Relaxed structures from a DFT study of the gas-phase oxygen transfer RhCl(CO)2 + N2O → RhOCl(CO)2 + N2

They can include metastable forms and fragments. Learned potentials proposed many of the starting structures.

A free molecule (2 C, 1 Cl, 3 O and 1 Rh atoms, triplet), relaxed in ωB97X-D3(BJ):
7
pbc="F F F"
Rh -0.001 -0.094 0.125
C 1.967 0.229 0.274
O 3.071 0.443 0.313
C -1.968 -0.309 -0.166
O -3.07 -0.398 -0.373
Cl 0.016 1.291 -1.716
O -0.014 -1.163 1.544

A free molecule (2 C, 1 Cl, 3 O and 1 Rh atoms, singlet), relaxed in ωB97X-D3(BJ):
7
pbc="F F F"
Rh -0.026 -0.117 -0.084
C -1.802 -0.264 0.814
O -2.79 -0.301 1.351
C 1.777 0.158 -0.892
O 2.801 0.359 -1.312
Cl 0.387 1.718 1.237
O -0.347 -1.553 -1.114

The reactants' complex (2 C, 1 Cl, 2 N, 3 O and 1 Rh atoms, singlet), relaxed in ωB97X-D3(BJ):
9
pbc="F F F"
Rh -0.196 -0.157 -0.456
C -1.491 1.154 -0.103
O -2.278 1.949 0.109
C -0.994 -0.623 -2.064
O -1.454 -0.937 -3.053
Cl 1.397 -1.767 -0.883
N 0.891 0.2 1.335
N 1.662 0.123 2.133
O 2.463 0.058 2.982
